Relaxed surfaces of Sc2Te3 (P2/m)

Miller indices refer to the conventional cell with roughly a = 7.1 Å, b = 12.4 Å, c = 13.8 Å, beta = 100.6°. A slab's termination, or an adsorbate's site, needn't be the most stable one. Unless it was free, the lattice is the bulk crystal's, which may come from another functional.

A (001) slab (32 Sc and 48 Te atoms), relaxed in r2SCAN+rVV10:
80
Lattice="12.3724 0 0 0 14.2683 0 0 0 28.4603" pbc="T T F"
Sc 0 0.005 8.072
Te 2.13 1.194 9.127
Te 10.242 1.194 9.127
Te 0 4.754 9.125
Te 4.132 4.765 9.123
Te 8.241 4.765 9.123
Te 2.055 8.308 9.149
Te 6.186 8.319 9.134
Te 10.318 8.308 9.149
Te 0 11.819 9.139
Te 4.117 11.912 9.149
Te 8.255 11.912 9.149
Te 6.186 1.179 9.172
Sc 2.077 5.925 10.667
Sc 10.295 5.925 10.667
Sc 6.186 5.963 10.671
Sc 4.137 9.506 10.74
Sc 8.236 9.506 10.74
Sc 6.186 13.052 10.713
Sc 0 2.507 10.838
Sc 4.25 2.485 10.811
Sc 8.122 2.485 10.811
Sc 0 9.349 10.807
Sc 2.162 12.977 10.832
Sc 10.21 12.977 10.832
Te 0 0.035 12.544
Te 2.09 3.581 12.503
Te 10.283 3.581 12.503
Te 2.031 10.697 12.522
Te 6.186 10.724 12.539
Te 10.342 10.697 12.522
Te 4.122 0.039 12.57
Te 8.25 0.039 12.57
Te 6.186 3.633 12.592
Te 0 7.071 12.624
Te 4.116 7.138 12.581
Te 8.257 7.138 12.581
Sc 2.062 1.287 14.229
Sc 10.311 1.287 14.229
Sc 2.062 8.388 14.231
Sc 6.186 8.414 14.155
Sc 10.311 8.388 14.231
Sc 6.186 1.261 14.305
Te 0 2.604 15.836
Te 4.116 2.537 15.879
Te 8.257 2.537 15.879
Te 6.186 6.041 15.868
Te 0 9.639 15.916
Te 4.122 9.636 15.89
Te 8.25 9.636 15.89
Te 2.031 13.247 15.939
Te 6.186 13.219 15.921
Te 10.342 13.247 15.939
Te 2.09 6.093 15.957
Te 10.283 6.093 15.957
Sc 0 7.168 17.622
Sc 4.25 7.19 17.649
Sc 8.122 7.19 17.649
Sc 2.162 10.966 17.628
Sc 10.21 10.966 17.628
Sc 4.137 0.169 17.721
Sc 8.236 0.169 17.721
Sc 0 0.326 17.653
Sc 6.186 10.891 17.747
Sc 2.077 3.749 17.793
Sc 6.186 3.712 17.79
Sc 10.295 3.749 17.793
Te 2.055 1.367 19.311
Te 6.186 1.356 19.326
Te 10.318 1.367 19.311
Te 0 4.92 19.335
Te 4.132 4.91 19.338
Te 8.241 4.91 19.338
Te 2.13 8.481 19.333
Te 6.186 8.496 19.288
Te 10.242 8.481 19.333
Te 4.117 12.031 19.311
Te 8.255 12.031 19.311
Te 0 12.124 19.322
Sc 0 9.67 20.388

A (13-3) slab (64 Sc and 96 Te atoms), relaxed in r2SCAN+rVV10:
160
Lattice="18.5314 0 0 7.3367 22.0414 0 0 0 23.935" pbc="T T F"
Te 13.142 1.73 6.942
Te 9.354 9.032 6.938
Te 5.522 16.388 7.007
Te 13.178 20.385 6.963
Te 3.867 2.032 7.075
Te 14.982 16.65 7.125
Te 20.357 5.68 7.208
Te 18.519 9.22 7.304
Te 14.754 7.137 7.428
Te 10.838 14.47 7.408
Te 25.715 21.832 7.382
Te 16.606 3.701 7.491
Te 7.376 3.846 7.482
Te 11.049 5.455 7.54
Te 12.781 10.954 7.506
Te 9.035 18.256 7.459
Te 9.331 0.108 7.581
Sc 6.345 0.953 7.643
Te 5.489 7.429 7.587
Te 22.095 11.123 7.608
Te 7.218 12.741 7.58
Te 16.691 12.94 7.568
Te 20.305 14.707 7.636
Te 18.481 18.507 7.61
Te 22.079 20.158 7.564
Sc 15.775 0.834 7.713
Sc 13.81 4.392 7.743
Sc 11.989 8.23 7.699
Sc 10.037 11.771 7.724
Sc 8.187 15.534 7.727
Sc 24.883 19.111 7.704
Sc 15.585 19.304 7.718
Sc 4.506 4.583 7.805
Sc 17.759 6.546 7.756
Sc 8.178 6.55 7.763
Sc 21.189 8.326 7.823
Sc 23.025 13.873 7.81
Sc 17.44 15.721 7.765
Sc 19.303 21.239 7.793
Sc 19.327 11.95 7.912
Sc 12.953 10.982 10.324
Sc 11.03 14.726 10.312
Sc 9.291 18.354 10.276
Sc 7.41 22.035 10.322
Te 19.423 2.736 10.439
Sc 16.791 3.582 10.381
Sc 7.237 3.672 10.405
Sc 11.01 5.486 10.407
Sc 14.797 7.331 10.423
Sc 16.565 12.875 10.41
Te 13.788 13.719 10.433
Te 11.946 17.403 10.413
Sc 22.113 20.187 10.429
Te 10.08 21.059 10.395
Sc 9.081 0.075 10.478
Te 15.722 0.886 10.521
Te 6.428 0.965 10.484
Te 17.538 6.392 10.529
Te 11.987 8.217 10.519
Te 15.667 10.076 10.472
Sc 7.268 12.826 10.457
Te 8.219 15.566 10.549
Te 24.859 19.191 10.534
Te 10.094 2.823 10.606
Te 13.809 4.503 10.559
Te 4.571 4.626 10.609
Te 8.285 6.528 10.573
Sc 5.334 7.366 10.597
Te 21.194 8.31 10.601
Te 6.37 10.146 10.638
Te 10.055 11.842 10.552
Te 23.065 13.862 10.62
Sc 20.204 14.766 10.648
Te 17.464 15.676 10.611
Te 21.163 17.51 10.64
Sc 18.391 18.429 10.554
Te 15.638 19.327 10.602
Te 19.371 21.247 10.605
Sc 22.132 10.993 10.675
Te 19.337 11.98 10.714
Te 12.836 20.173 13.221
Te 3.641 1.802 13.334
Sc 0.97 2.746 13.338
Te 20.264 5.486 13.326
Te 14.742 7.288 13.329
Te 12.801 10.906 13.33
Te 16.534 12.826 13.333
Te 11.009 14.643 13.295
Te 14.708 16.477 13.324
Sc 11.969 17.387 13.287
Te 9.107 18.291 13.315
Sc 10.041 21.16 13.26
Te 25.802 22.007 13.297
Te 12.848 1.895 13.416
Te 16.551 3.584 13.362
Te 7.297 3.72 13.406
Te 11.027 5.609 13.376
Te 9.113 9.226 13.413
Te 7.313 12.962 13.401
Sc 13.781 13.724 13.381
Te 23.953 16.587 13.386
Te 22.118 20.311 13.383
Te 9.169 0.036 13.463
Sc 10.038 2.781 13.512
Sc 13.826 4.626 13.528
Sc 17.598 6.44 13.529
Te 5.413 7.376 13.496
Te 18.408 9.146 13.451
Sc 15.754 10.037 13.457
Te 22.093 11.094 13.54
Sc 10.059 11.966 13.506
Te 20.227 14.75 13.522
Te 18.384 18.434 13.502
Sc 15.607 19.278 13.525
Sc 24.905 19.327 13.478
Sc 8.044 6.53 13.554
Sc 6.231 10.118 13.613
Sc 21.142 17.427 13.623
Sc 19.219 21.171 13.611
Sc 22.881 13.799 13.659
Sc 12.845 20.203 16.023
Sc 3.646 1.786 16.112
Sc 20.329 5.528 16.129
Sc 12.869 10.914 16.142
Sc 9.147 18.28 16.125
Sc 12.846 1.882 16.236
Sc 7.077 3.565 16.179
Sc 16.658 3.561 16.172
Sc 11.026 5.72 16.192
Sc 9.06 9.277 16.222
Sc 16.587 12.849 16.217
Sc 7.29 13.042 16.231
Sc 14.732 16.432 16.17
Sc 23.985 16.619 16.208
Sc 22.135 20.382 16.211
Te 19.346 2.683 16.348
Sc 18.491 9.159 16.292
Te 13.692 13.646 16.325
Te 11.867 17.446 16.299
Te 10.078 21.03 16.327
Te 13.787 4.657 16.395
Te 8.23 6.411 16.444
Te 15.504 10.004 16.354
Te 10.093 11.995 16.371
Te 15.482 19.213 16.367
Te 24.954 19.412 16.355
Te 19.391 21.199 16.429
Te 10.082 2.974 16.507
Te 17.46 6.266 16.453
Te 23.137 13.897 16.476
Te 21.334 17.683 16.527
Te 6.316 0.892 16.631
Te 6.457 10.321 16.553
Te 4.479 4.432 16.727
Te 17.19 15.503 16.81
Te 20.969 8.08 16.86
Te 8.118 15.765 16.928
Te 15.481 1.08 16.997
Te 11.693 8.382 16.992
Te 18.995 11.768 16.972

A (100) slab (32 Sc and 48 Te atoms), relaxed in r2SCAN+rVV10:
80
Lattice="12.3724 0 0 0 13.7962 0 0 0 27.2082" pbc="T T F"
Te 4.102 10.907 7.096
Te 8.27 10.907 7.096
Te 0 11.234 7.439
Te 2.079 4.257 7.524
Te 6.186 4.327 7.531
Te 10.293 4.257 7.524
Sc 2.127 9.63 8.43
Sc 10.245 9.63 8.43
Sc 6.186 9.66 8.405
Sc 0 2.628 8.622
Sc 4.185 2.6 8.608
Sc 8.187 2.6 8.608
Te 0 7.52 9.082
Te 4.124 7.499 9.139
Te 8.248 7.499 9.139
Te 2.056 0.648 9.215
Te 10.317 0.648 9.215
Te 6.186 0.662 9.196
Sc 2.069 5.64 10.007
Sc 10.304 5.64 10.007
Sc 6.186 5.668 10.049
Sc 0 12.521 9.984
Te 2.068 10.716 11.034
Te 6.186 10.675 11.016
Te 10.304 10.716 11.034
Te 0 3.837 11.187
Te 4.122 3.83 11.175
Te 8.25 3.83 11.175
Sc 0 8.811 11.811
Sc 6.186 1.685 11.885
Sc 4.189 8.827 11.869
Sc 8.183 8.827 11.869
Sc 2.106 1.745 11.951
Sc 10.267 1.745 11.951
Te 2.053 6.908 12.621
Te 10.319 6.908 12.621
Te 6.186 6.861 12.673
Te 0 13.73 12.699
Te 4.118 13.738 12.694
Te 8.254 13.738 12.694
Te 6.186 2.994 14.535
Te 0 9.921 14.509
Te 4.118 9.913 14.514
Te 8.254 9.913 14.514
Te 2.053 2.947 14.587
Te 10.319 2.947 14.587
Sc 4.189 1.027 15.339
Sc 8.183 1.027 15.339
Sc 2.106 8.11 15.258
Sc 10.267 8.11 15.258
Sc 6.186 8.17 15.323
Sc 0 1.044 15.398
Te 0 6.018 16.022
Te 4.122 6.025 16.033
Te 8.25 6.025 16.033
Te 2.068 12.935 16.174
Te 10.304 12.935 16.174
Te 6.186 12.976 16.193
Sc 2.069 4.215 17.201
Sc 6.186 4.187 17.159
Sc 10.304 4.215 17.201
Sc 0 11.13 17.224
Te 2.056 9.207 17.993
Te 6.186 9.193 18.012
Te 10.317 9.207 17.993
Te 0 2.334 18.126
Te 4.124 2.356 18.069
Te 8.248 2.356 18.069
Sc 0 7.227 18.587
Sc 4.185 7.254 18.601
Sc 8.187 7.254 18.601
Sc 2.127 0.225 18.778
Sc 6.186 0.195 18.803
Sc 10.245 0.225 18.778
Te 6.186 5.528 19.677
Te 2.079 5.598 19.684
Te 10.293 5.598 19.684
Te 0 12.417 19.77
Te 4.102 12.744 20.112
Te 8.27 12.744 20.112

A (11-1) slab (32 Sc and 48 Te atoms), relaxed in r2SCAN+rVV10:
80
Lattice="14.2819 0 0 -2.2946 14.1321 0 0 0 27.7501" pbc="T T F"
Te 6.001 12.253 7.243
Te -0.112 5.989 7.56
Sc 3.623 11.462 8.285
Te 9.669 2.963 8.384
Te 1.306 9.754 8.401
Sc 11.91 4.616 8.491
Sc -1.08 8.183 9.147
Te 9.492 13.649 9.266
Te 2.394 13.655 9.353
Te 3.533 6.578 9.452
Te 10.68 6.809 9.663
Sc 7.101 12.252 9.776
Te 11.96 10.558 9.91
Sc 1.187 5.188 10.112
Sc 0.176 11.94 10.058
Te 6.021 3.511 10.235
Sc 8.382 4.835 10.172
Te 4.904 10.32 10.51
Te 13.197 3.358 10.599
Sc 10.741 1.699 10.8
Sc 2.498 8.733 10.937
Te 1.19 0.065 11.252
Te 8.27 0.206 11.295
Te 7.191 7.147 11.527
Te 0 7.325 11.616
Sc 10.828 12.652 11.596
Sc 4.798 5.423 11.824
Sc 3.57 12.736 11.861
Sc 11.895 5.534 12.125
Te 8.381 10.946 12.23
Te 2.365 3.973 12.382
Te 1.306 10.964 12.436
Te 9.59 3.874 12.54
Sc 6.022 9.274 13.002
Te 11.942 0.641 13.239
Te 4.722 0.722 13.319
Te 10.702 7.738 13.515
Te 3.631 7.775 13.494
Sc 7.249 13.277 13.741
Sc 0.03 13.362 13.703
Sc 1.266 5.991 14.047
Sc 8.33 6.076 14.009
Te 4.876 11.614 14.236
Te 11.947 11.578 14.257
Te 13.151 4.499 14.431
Te 5.93 4.58 14.511
Sc 9.556 10.079 14.749
Te 8.283 1.347 15.21
Te -0.01 8.388 15.314
Te 1.226 1.248 15.368
Te 7.197 8.407 15.52
Sc 3.683 13.818 15.626
Sc 12.008 6.617 15.889
Sc 10.78 13.93 15.926
Te 1.297 12.028 16.134
Sc 4.75 6.701 16.154
Te 8.387 12.206 16.223
Te 9.602 5.015 16.455
Te 2.401 5.156 16.498
Sc -1.202 10.62 16.813
Sc 7.132 3.522 16.95
Te 4.675 1.863 17.151
Te 10.674 9.033 17.24
Te 11.852 1.71 17.515
Sc 2.404 0.033 17.638
Sc 9.491 0.386 17.578
Sc 1.12 7.413 17.692
Te 3.618 8.795 17.84
Sc 8.477 7.101 17.974
Te 4.899 12.544 18.088
Te 12.045 12.775 18.298
Te 13.184 5.697 18.397
Te 6.086 5.704 18.484
Sc 2.377 11.169 18.603
Sc 5.963 0.605 19.259
Te -0.01 9.599 19.349
Te 8.204 2.258 19.366
Sc 11.955 7.891 19.465
Te 1.408 13.364 20.19
Te 9.577 7.1 20.507

A (13-1) slab (48 Sc and 72 Te atoms), relaxed in r2SCAN+rVV10 with the first 44 atoms held:
120
Lattice="14.3171 0 0 6.8667 23.7485 0 0 0 25.4641" pbc="T T F"
Sc 10.592 7.575 10.974
Sc 4.578 11.535 10.97
Sc 12.881 15.495 10.967
Sc 15.17 23.409 10.97
Te 10.639 1.083 11.838
Te 11.752 5.041 11.831
Te 4.659 5.064 11.849
Te 12.959 8.965 11.812
Te 14.032 12.936 11.825
Te 15.247 16.876 11.82
Te 16.33 20.867 11.841
Te 3.537 1.124 11.863
Te 5.808 9.063 11.867
Te 6.941 12.995 11.861
Te 8.097 16.97 11.882
Te 9.237 20.894 11.854
Sc 17.651 18.301 12.626
Sc 13.136 2.47 12.685
Sc 15.362 10.334 12.711
Sc 16.463 14.364 12.697
Sc 11.525 22.384 12.685
Sc 18.815 22.353 12.666
Sc 5.759 2.619 12.776
Sc 6.947 6.485 12.795
Sc 14.237 6.454 12.776
Sc 8.111 10.537 12.834
Sc 9.299 14.474 12.764
Sc 10.4 18.504 12.75
Te 7.143 0.048 13.629
Te 14.236 0.025 13.612
Te 8.256 4.007 13.623
Te 15.358 3.965 13.597
Te 16.525 7.944 13.607
Te 9.432 7.971 13.619
Te 17.665 11.868 13.579
Te 10.514 11.962 13.641
Te 18.821 15.843 13.6
Te 11.73 15.902 13.636
Te 19.954 19.775 13.594
Te 12.803 19.873 13.649
Sc 10.592 5.429 14.49
Sc 12.881 13.343 14.494
Sc 6.867 17.303 14.49
Sc 15.17 21.263 14.487
Te 10.306 18.479 7.209
Te 13.318 11.157 7.794
Te 10.751 3.016 7.859
Sc 12.978 17.75 7.861
Te 15.438 18.973 7.871
Te 4.002 3.181 8.02
Te 7.511 15.07 8.017
Te 9.624 22.887 7.988
Te 5.087 7.001 8.072
Te 11.661 7.201 8.348
Te 14.012 15.166 8.291
Te 5.842 11.174 8.372
Te 16.277 22.984 8.362
Sc 12.611 4.507 9.158
Sc 13.87 8.795 9.173
Sc 16.417 16.647 9.244
Sc 11.75 0.799 9.257
Sc 6.2 4.563 9.291
Sc 15.18 12.467 9.257
Sc 8.072 12.655 9.308
Sc 9.403 16.534 9.289
Sc 10.485 20.686 9.264
Sc 17.533 20.658 9.285
Sc 4.625 0.693 9.352
Sc 3.246 5.438 9.404
Sc 6.978 8.753 9.378
Te 14.992 6.197 9.828
Te 14.133 2.229 10.01
Te 16.521 10.077 10.03
Te 17.576 14.04 9.95
Te 18.715 18.054 10
Te 19.89 21.974 9.98
Te 9.403 10.149 10.11
Te 12.87 21.93 10.112
Te 7.152 2.099 10.157
Te 8.274 6.213 10.158
Te 10.588 14.058 10.166
Te 11.91 18.075 10.406
Sc 14.044 17.403 14.757
Te 11.547 2.835 15.046
Te 12.857 6.91 15.329
Te 14.059 10.882 15.311
Te 15.226 14.837 15.332
Te 17.5 22.632 15.348
Te 4.739 2.861 15.447
Te 6.928 10.842 15.371
Te 8.097 14.82 15.413
Te 9.26 18.732 15.44
Te 16.437 18.756 15.402
Te 10.451 22.716 15.428
Te 5.924 6.853 15.497
Sc 14.066 4.402 16.132
Sc 12.979 0.317 16.157
Sc 5.972 0.389 16.163
Sc 7.084 4.331 16.151
Sc 15.419 8.191 16.197
Sc 8.239 8.443 16.182
Sc 9.353 12.12 16.231
Sc 16.577 12.078 16.24
Sc 17.781 16.135 16.215
Sc 10.512 16.187 16.204
Sc 11.688 20.322 16.201
Sc 19.017 20.266 16.199
Te 11.628 13.759 17.079
Te 5.639 17.711 17.099
Te 14.007 21.661 17.107
Te 9.478 5.771 17.194
Te 12.722 17.75 17.192
Te 1.681 5.786 17.441
Te 6.517 21.863 17.45
Te 2.98 9.787 17.459
Te 8.056 1.922 17.552
Sc 10.512 3.186 17.587
Te 10.129 9.867 17.591
Te 18.29 13.855 17.556
Te 13.17 2.412 18.248

A (12-3) slab (48 Sc and 72 Te atoms), relaxed in r2SCAN+rVV10 with the first 47 atoms held:
120
Lattice="18.8855 0 0 4.635 18.3459 0 0 0 26.4913" pbc="T T F"
Sc 14.982 15.41 11.365
Te 4.941 3.897 11.479
Te 20.266 8.48 11.48
Sc 18.508 10.747 11.476
Te 16.75 13.014 11.473
Te 13.189 17.597 11.474
Sc 3.149 6.084 11.588
Te 19.801 4.398 12.048
Te 16.207 9.028 12.039
Sc 10.939 15.943 12.044
Sc 18.07 6.666 12.132
Te 12.71 13.509 12.058
Te 9.12 18.143 12.053
Te 0.468 0.307 12.598
Te 15.718 4.931 12.648
Sc 10.419 11.798 12.63
Te 8.678 14.079 12.578
Sc 6.96 16.425 12.553
Te 12.148 9.509 12.672
Sc 13.937 7.218 12.758
Te 15.292 0.85 13.19
Sc 13.495 3.148 13.204
Te 11.699 5.446 13.217
Sc 9.888 7.744 13.249
Te 8.101 10.093 13.204
Te 4.64 14.549 13.203
Sc 21.738 16.898 13.159
Sc 17.689 17.424 13.649
Te 19.478 15.133 13.735
Te 11.273 1.365 13.759
Te 7.638 5.989 13.809
Te 4.062 10.563 13.829
Sc 21.207 12.844 13.777
Sc 5.781 8.217 13.854
Te 18.916 11.133 14.349
Sc 13.556 17.976 14.275
Te 7.19 1.898 14.359
Te 3.621 6.499 14.354
Sc 20.687 8.699 14.363
Te 15.419 15.613 14.368
Sc 4.957 0.212 14.819
Te 3.164 2.399 14.929
Te 18.437 7.045 14.933
Te 14.876 11.628 14.934
Sc 13.118 13.895 14.931
Te 11.36 16.162 14.928
Sc 16.644 9.232 15.043
Te 3.523 13.448 7.347
Te 18.366 14.509 7.97
Sc 20.08 12.411 8.204
Te 18.083 10.338 8.578
Te 14.067 10.851 8.557
Te 14.443 14.879 8.611
Te 1.766 1.834 8.667
Sc 16.25 12.698 8.74
Te 17.455 6.293 9.097
Te 10.54 15.328 9.097
Sc 15.708 8.649 9.302
Sc 12.313 13.135 9.283
Sc 18.912 3.771 9.467
Te 16.721 2.116 9.566
Te 13.501 6.907 9.724
Te 6.421 16.038 9.669
Sc 18.845 0.139 9.842
Te 10.008 11.373 9.769
Sc 8.305 13.76 9.841
Sc 15.203 4.537 9.945
Te 6.098 11.936 9.929
Sc 4.252 14.151 9.94
Te 8.93 3.515 10.256
Te 21.344 16.471 10.259
Te 12.957 2.883 10.352
Te 9.391 7.443 10.363
Sc 11.148 5.083 10.46
Sc 7.647 9.69 10.476
Sc 18.948 14.917 10.82
Te 5.422 7.945 10.901
Te 20.805 12.462 10.936
Te 17.187 17.122 10.889
Sc 7.146 5.487 11.023
Te 14.413 7.556 15.536
Te 10.788 12.159 15.479
Te 7.298 16.665 15.457
Sc 12.654 9.767 15.624
Sc 0.826 0.834 15.666
Sc 15.752 1.266 15.933
Te 17.938 2.906 15.893
Te 13.918 3.448 16.09
Te 6.697 12.587 16.058
Te 22.148 17.245 16.081
Te 10.266 8.054 16.177
Sc 4.979 14.99 16.167
Sc 8.479 10.302 16.278
Sc 11.707 1.744 16.469
Sc 8.054 6.055 16.545
Sc 4.358 10.8 16.555
Te 21.609 13.194 16.686
Te 18.109 17.761 16.694
Te 6.288 8.538 16.758
Sc 7.708 2.206 17.056
Te 9.913 3.998 17.054
Sc 19.24 11.48 17.134
Sc 15.938 15.968 17.094
Te 21.05 9.269 17.328
Te 14.191 18.286 17.294
Sc 3.868 2.515 17.555
Te 5.985 4.441 17.724
Sc 15.315 11.951 17.68
Te 5.571 0.321 17.797
Te 17.124 9.748 17.818
Te 13.589 14.318 17.787
Te 17.563 13.757 17.872
Sc 11.295 12.553 18.229
Sc 7.82 17.051 18.185
Te 1.665 1.053 18.549
Te 13.045 10.367 18.482
Sc 7.623 13.332 18.605
Te 9.8 14.973 18.824
Te 9.028 10.933 19.032
Te 5.652 15.288 18.979

A (12-1) slab (48 Sc and 72 Te atoms), relaxed in r2SCAN+rVV10 with the first 59 atoms held:
120
Lattice="14.3171 0 0 4.5778 18.3222 0 0 0 30.0559" pbc="T T F"
Sc 6.947 4.661 11.677
Te 1.041 2.034 11.98
Te 8.256 2.07 12.013
Te 6.941 11.229 12.011
Te 14.032 11.178 11.964
Sc 15.362 8.454 12.333
Sc 8.111 8.629 12.494
Te 15.247 15.046 12.716
Te 2.208 5.937 12.754
Te 9.432 5.96 12.771
Te 8.097 15.126 12.795
Sc 10.592 3.298 13.138
Sc 16.463 12.412 13.094
Sc 9.299 12.507 13.181
Te 11.752 0.636 13.504
Te 4.659 0.66 13.521
Te 3.348 9.793 13.48
Te 10.514 9.873 13.559
Sc 17.651 16.289 13.782
Sc 10.4 16.465 13.942
Te 12.928 4.527 14.263
Te 5.825 4.563 14.295
Te 4.504 13.69 14.264
Te 11.73 13.741 14.311
Sc 14.237 1.936 14.599
Sc 6.947 1.963 14.623
Sc 12.881 11.064 14.662
Te 6.948 8.432 15.038
Te 14.041 8.413 15.016
Te 5.637 17.55 15.014
Te 12.803 17.635 15.087
Sc 15.425 5.726 15.36
Sc 6.867 14.951 15.419
Sc 8.048 5.855 15.478
Te 2.208 3.149 15.8
Te 9.432 3.168 15.822
Te 15.247 12.267 15.751
Te 8.097 12.353 15.824
Sc 10.592 0.516 16.177
Sc 9.236 9.645 16.239
Sc 16.526 9.618 16.215
Te 3.33 7.018 16.543
Te 16.32 16.162 16.527
Te 10.545 7.053 16.576
Te 9.23 16.213 16.574
Sc 17.651 13.438 16.896
Sc 10.4 13.613 17.057
Te 12.959 1.708 17.279
Te 4.497 10.921 17.317
Te 11.721 10.944 17.334
Te 5.808 1.788 17.358
Sc 12.881 8.282 17.7
Sc 4.435 17.396 17.657
Sc 11.588 17.491 17.744
Te 5.637 14.777 18.043
Te 6.948 5.644 18.084
Te 14.041 5.62 18.067
Te 12.803 14.857 18.122
Sc 1.045 2.951 18.344
Te 10.715 16.117 7.558
Te 5.947 9.97 8.165
Te 7.232 13.942 8.697
Te 14.173 13.864 8.842
Te 9.028 17.915 8.826
Te 8.325 5.068 8.897
Sc 7.253 7.627 9.017
Sc 13.143 16.444 9.016
Te 15.531 17.841 9.23
Sc 8.062 11.438 9.452
Te 16.492 8.889 9.594
Sc 15.527 11.47 9.658
Te 9.601 8.854 9.852
Sc 9.267 15.193 10.051
Sc 10.602 6.118 10.246
Sc 16.474 15.306 10.213
Te 4.829 3.407 10.336
Te 11.79 3.432 10.438
Te 3.533 12.722 10.438
Te 10.549 12.627 10.47
Sc 4.579 9.937 10.77
Te 13.142 7.191 10.867
Sc 12.989 0.837 10.988
Sc 5.83 0.994 11.01
Te 4.479 16.575 11.166
Te 5.754 7.348 11.354
Te 11.752 16.53 11.388
Sc 12.863 13.825 11.6
Sc 14.154 4.665 11.756
Sc 8.127 3.154 18.641
Te 2.262 0.352 18.735
Te 15.17 9.576 18.843
Te 9.478 0.414 18.858
Te 7.968 9.429 18.869
Sc 9.319 6.866 19.086
Sc 2.206 7.049 19.283
Sc 15.274 15.946 19.365
Te 3.376 4.295 19.473
Te 16.357 13.402 19.576
Sc 10.296 10.5 19.697
Sc 3.453 10.73 19.924
Te 9.532 13.201 19.92
Sc 4.526 1.741 20.043
Te 10.344 4.391 20.022
Te 11.662 8.151 20.449
Te 10.137 17.293 20.373
Te 17.533 17.269 20.357
Sc 12.921 5.458 20.595
Te 4.314 8.188 20.579
Sc 11.595 14.961 20.579
Sc 4.576 14.614 20.699
Te 13.885 2.736 20.981
Sc 7.981 0.117 21.175
Sc 1.122 0.136 21.325
Te 6.967 2.692 21.287
Te 5.188 12.098 21.571
Sc 1.906 3.978 21.823
Te 15.129 6.534 21.996
Te 13.81 16.014 21.98
Te 6.491 16.015 22.184
Te 3.219 1.638 22.645

A (101) slab (32 Sc and 48 Te atoms), relaxed in r2SCAN+rVV10 with the first 19 atoms held:
80
Lattice="12.3724 0 0 0 16.6578 0 0 0 26.6001" pbc="T T F"
Te 6.186 2.128 13.265
Te 2.057 2.181 13.265
Te 10.315 2.181 13.265
Sc 0 4.26 13.265
Sc 4.189 4.26 13.343
Sc 8.184 4.26 13.343
Te 2.053 6.319 13.263
Te 6.186 6.291 13.261
Te 10.319 6.319 13.263
Sc 0 8.371 13.3
Te 2.053 10.423 13.337
Te 10.319 10.423 13.337
Te 6.186 10.45 13.339
Sc 0 12.481 13.335
Sc 4.189 12.482 13.258
Sc 8.184 12.482 13.258
Te 2.057 14.561 13.335
Te 6.186 14.614 13.335
Te 10.315 14.561 13.335
Te 2.093 1.938 7.488
Te 10.28 1.938 7.488
Te 6.186 2.111 7.531
Te 2.117 14.64 7.455
Te 10.256 14.64 7.455
Te 6.186 14.688 7.483
Sc 0 0.096 7.8
Sc 4.254 0.093 7.802
Sc 8.119 0.093 7.802
Sc 0 13.041 7.794
Te 4.097 8.139 9.718
Te 8.276 8.139 9.718
Te 0 4.253 10.186
Te 4.115 4.219 10.281
Te 8.258 4.219 10.281
Te 0 8.359 10.329
Sc 2.065 2.204 10.426
Sc 6.186 2.24 10.445
Sc 10.308 2.204 10.426
Te 0 12.458 10.396
Te 4.117 12.502 10.357
Te 8.255 12.502 10.357
Sc 6.186 14.428 10.422
Sc 2.096 6.468 10.476
Sc 6.186 6.494 10.479
Sc 10.276 6.468 10.476
Sc 2.178 14.497 10.54
Sc 10.194 14.497 10.54
Te 0 0.02 10.606
Te 4.136 0.042 10.614
Te 8.237 0.042 10.614
Te 0 0.068 15.981
Te 4.116 0.076 15.977
Te 8.257 0.076 15.977
Te 0 4.265 16.119
Sc 2.104 10.316 16.149
Sc 6.186 10.307 16.139
Sc 10.269 10.316 16.149
Te 4.127 4.266 16.176
Te 8.245 4.266 16.176
Te 0 8.425 16.232
Sc 2.063 2.338 16.258
Sc 6.186 2.334 16.268
Sc 10.309 2.338 16.258
Te 0 12.538 16.303
Te 4.116 12.576 16.259
Te 8.256 12.576 16.259
Sc 2.07 14.639 16.345
Sc 6.186 14.637 16.303
Sc 10.303 14.639 16.345
Te 4.105 8.62 16.801
Te 8.267 8.62 16.801
Sc 0 0.14 18.837
Sc 4.125 0.131 18.839
Sc 8.248 0.131 18.839
Te 2.063 2.113 19.089
Te 6.186 2.107 19.09
Te 10.31 2.113 19.089
Te 2.058 14.762 19.125
Te 6.186 14.76 19.098
Te 10.315 14.762 19.125
